Relaxed crystal structures

KSmS2 (R-3m), relaxed in HSE06:
{"group": "R-3m", "cell": {"a": 4.128, "c": 22.031}, "sites": [["K", "3a", 0, 0, 0], ["Sm", "3b", 0, 0, 0.5], ["S", "6c", 0, 0, 0.2352]]}

NaNbS2 (P63/mmc), relaxed in HSE06:
{"group": "P6_3/mmc", "cell": {"a": 3.39, "c": 14.173}, "sites": [["Na", "2a", 0, 0, 0], ["Nb", "2b", 0, 0, 0.25], ["S", "4f", "1/3", "2/3", 0.141]]}
